Relaxed surfaces of MoCd7As16 (I222)

Miller indices refer to the conventional cell with roughly a = 11.2 Å, b = 11.2 Å, c = 9.3 Å. A slab's termination, or an adsorbate's site, needn't be the most stable one. Unless it was free, the lattice is the bulk crystal's, which may come from another functional.

A (101) slab (64 As, 28 Cd and 4 Mo atoms), relaxed in r2SCAN+rVV10 with the first 36 atoms held:
96
Lattice="9.2396 0 0 -4.8204 17.8394 0 0 0 28.5804" pbc="T T F"
As 1.96 4.208 11.796
As -0.45 13.128 11.796
Cd 4.579 3.568 12.019
Cd 2.169 12.488 12.019
As 5.896 1.225 12.295
As 3.485 10.145 12.295
As 0.403 0.934 12.676
As -2.007 9.853 12.676
Cd 3.934 7.576 13.023
Cd 1.524 16.495 13.023
As 7.783 2.45 13.206
As 5.373 11.37 13.206
As 6.564 7.71 13.62
As 4.154 16.63 13.62
Cd -0.042 7.106 13.852
Cd -2.452 16.026 13.852
As 1.229 4.721 14.083
As -1.181 13.641 14.083
As 5.072 4.526 14.497
As 2.662 13.445 14.497
Cd 1.785 2.147 14.68
Cd -0.625 11.067 14.68
As 3.123 5.925 15.027
As 0.713 14.845 15.027
As 4.382 2.384 15.408
As 1.972 11.304 15.408
Cd 6.988 1.724 15.684
Cd 4.577 10.644 15.684
As 5.878 8.282 15.907
As 3.468 17.202 15.907
As 0.456 8.137 16.31
As -1.954 17.057 16.31
Cd 6.43 5.712 16.518
Cd 4.02 14.632 16.518
As 0.927 0.655 16.76
As -1.483 9.575 16.76
As -0.002 8.281 7.329
As -2.412 17.201 7.329
As 3.484 3.101 8.202
As -0.662 6.145 8.24
As 1.074 12.021 8.202
As -3.073 15.065 8.24
As 0.799 0.74 8.523
As -1.611 9.659 8.523
Cd 1.586 4.855 8.724
Cd -0.824 13.775 8.724
As 7.314 2.924 8.953
As 4.904 11.844 8.953
Cd 3.91 0.515 9.176
Cd 1.5 9.435 9.176
As 5.22 4.094 9.494
As 2.81 13.014 9.494
Cd 5.178 6.7 9.598
Cd 2.767 15.619 9.598
As 6.534 0.794 9.896
As 4.124 9.713 9.896
Mo 8.9 0.038 10.419
Mo 6.49 8.958 10.419
As -1.205 6.805 10.554
As -3.615 15.725 10.554
As 2.603 6.422 10.949
As 0.193 15.342 10.949
Cd -0.756 4.073 11.099
Cd -3.166 12.992 11.099
As 0.781 7.981 11.442
As -1.63 16.901 11.442
As -0.182 5.999 17.351
As -2.592 14.919 17.351
As 3.552 3.053 17.597
Mo 2.329 5.319 17.617
As 1.141 11.973 17.597
Mo -0.081 14.239 17.617
As 7.335 2.945 18.014
As 4.925 11.865 18.014
Cd 4.023 0.482 18.543
As 5.392 4.413 18.527
Cd 1.613 9.402 18.543
As 2.982 13.332 18.527
Cd 6.52 8.578 19.06
Cd 4.11 17.497 19.06
As 6.669 1.011 19.359
As 4.258 9.931 19.359
As -1.006 6.64 19.624
As -3.416 15.56 19.624
As 2.701 6.434 19.916
As 0.29 15.353 19.916
As 1.906 4.176 20.028
As -0.504 13.096 20.028
Cd -0.884 3.954 20.457
Cd -3.294 12.874 20.457
As 0.818 7.907 20.556
As -1.593 16.827 20.556
Cd 4.347 3.266 20.837
Cd 1.937 12.186 20.837
As 6.624 2.144 21.541
As 4.213 11.064 21.541

A (011) slab (32 As, 14 Cd and 2 Mo atoms, net moment 2 μB), relaxed in r2SCAN+rVV10 with the first 20 atoms held:
48
Lattice="9.2396 0 0 2.3269 8.9418 0 0 0 29.0781" pbc="T T F"
As 6.204 2.573 11.713
Cd 4.988 0.176 11.963
As 4.685 8.557 12.208
As 3.492 4.923 12.563
Cd 11.29 8.728 12.832
As 5.37 6.375 13.101
As 10.792 6.136 13.456
Cd 9.587 3.732 13.701
As 6.962 3.158 13.951
As 8.126 8.48 14.479
Cd 4.343 3.357 14.599
As 7.693 1.012 14.891
As 3.849 0.794 15.294
Cd 4.819 7.405 15.534
As 2.212 6.655 15.742
As 1.139 3.063 16.203
Mo 8.922 6.897 16.427
As 3.026 4.522 16.651
As 8.519 4.387 17.111
Cd 7.137 2.054 17.319
As 1.04 2.195 7.626
As 3.267 3.099 7.863
As 8.801 4.165 7.939
Cd 6.875 2.626 8.672
As 5.857 6.619 8.967
As 4.727 1.172 9.11
As 7.879 7.865 9.319
Mo 2.331 1.585 9.721
As 4.048 8.003 9.849
Cd 2.885 4.953 9.939
As 9.374 4.849 10.207
As 8.044 1.215 10.787
Cd 6.765 5.204 11.036
As 9.897 2.682 11.305
As 4.557 1.286 17.573
As 5.784 6.614 17.898
Cd 1.935 1.623 18.362
As 7.691 8.041 18.423
Cd 2.151 6.028 18.811
As 3.995 7.87 19.001
As 9.101 4.983 19.432
Cd 6.134 4.576 19.541
As 7.919 1.478 19.896
As 9.932 2.894 20.362
Cd 4.337 0.825 20.695
As 6.181 2.61 21.207
As 4.931 7.876 21.29
Cd 0.427 0.263 21.44

A (211) slab (64 As, 28 Cd and 4 Mo atoms, net moment 0.3 μB), relaxed in r2SCAN+rVV10 with the first 50 atoms held:
96
Lattice="9.2396 0 0 2.0923 14.4693 0 0 0 32.1636" pbc="T T F"
As 0.796 1.758 11.545
Cd 3.837 9.797 11.733
Cd 9.081 8.947 12.206
As 6.462 9.613 12.331
As 3.423 12.404 12.391
Cd 4.103 0.831 12.731
As 3.046 7.386 12.678
As 7.22 11.902 12.663
Mo 0 0 13.335
As 6.709 0.708 13.499
As 3.552 3.364 13.482
As 7.369 3.037 13.76
Cd 6.287 6.389 13.805
As 5.327 12.977 13.798
Cd 2.251 5.522 14.465
As 8.885 6.232 14.554
As 5.731 8.918 14.57
As 9.575 8.543 14.831
As 5.43 4.06 14.865
Cd 8.437 11.922 15.072
Cd 4.461 11.102 15.557
As 5.895 0.043 15.721
As 1.827 11.741 15.657
As 2.495 14.069 15.906
As 7.626 9.493 15.988
Cd 8.574 3.062 16.176
Cd 4.579 2.212 16.649
As 1.96 2.878 16.774
As 8.161 5.669 16.834
As 7.783 0.651 17.121
As 2.718 5.167 17.106
Cd 1.693 8.565 17.174
Mo 6.829 7.734 17.778
As 4.299 8.442 17.942
As 10.381 11.098 17.925
As 10.064 6.242 18.241
As 4.959 10.771 18.202
Cd 3.877 14.123 18.248
Cd 9.08 13.257 18.908
As 1.229 2.183 19.012
As 6.475 13.966 18.997
As 5.072 1.808 19.274
As 3.02 11.794 19.308
Cd 3.934 5.187 19.515
Cd 9.198 4.367 20
As 6.564 5.006 20.1
As 3.485 7.777 20.164
As 7.233 7.335 20.349
As 3.123 2.758 20.431
Cd 6.164 10.797 20.619
Cd 1.419 1.477 7.615
As 8.25 2.215 7.778
As 5.551 5.797 7.914
As 9.297 4.39 8.129
As 3.814 1.002 8.231
Cd 4.48 3.502 8.39
As 8.266 10.434 8.541
As 1.944 7.463 8.96
Cd 7.964 7.978 9.247
As 2.73 9.772 9.173
As 7.48 5.429 9.437
Mo 4.488 7.586 9.374
Cd 6.461 11.65 9.977
As 8.052 1.324 10.104
As 4.1 12.882 10.05
As 9.942 10.683 10.317
Cd 1.434 4.211 10.442
Cd 10.433 13.233 10.434
As 2.818 0.639 10.458
Cd 6.794 3.463 11.184
As 4.12 4.052 11.208
As 1.174 6.805 11.222
As 4.895 6.337 11.518
Cd 2.184 9.921 21.221
As 8.824 10.667 21.22
As 5.809 13.43 21.272
As 9.603 12.971 21.48
As 5.391 8.391 21.568
Cd 6.368 1.886 21.702
As 9.116 2.038 22.159
Mo 2.02 0.67 22.27
As 6.016 4.417 22.436
As 9.851 4.316 22.574
As 7.758 14.022 22.666
Cd 8.517 7.401 22.834
Cd 4.17 6.212 22.856
As 1.982 7.432 23.455
As 8.286 9.985 23.517
As 7.892 5.071 23.821
As 2.831 9.638 23.836
Cd 6.549 11.849 23.942
Cd 10.877 12.852 23.89
As 4.33 13.181 24.134
As 9.338 0.993 24.305
As 2.51 1.056 24.684
As 10.129 10.608 24.964
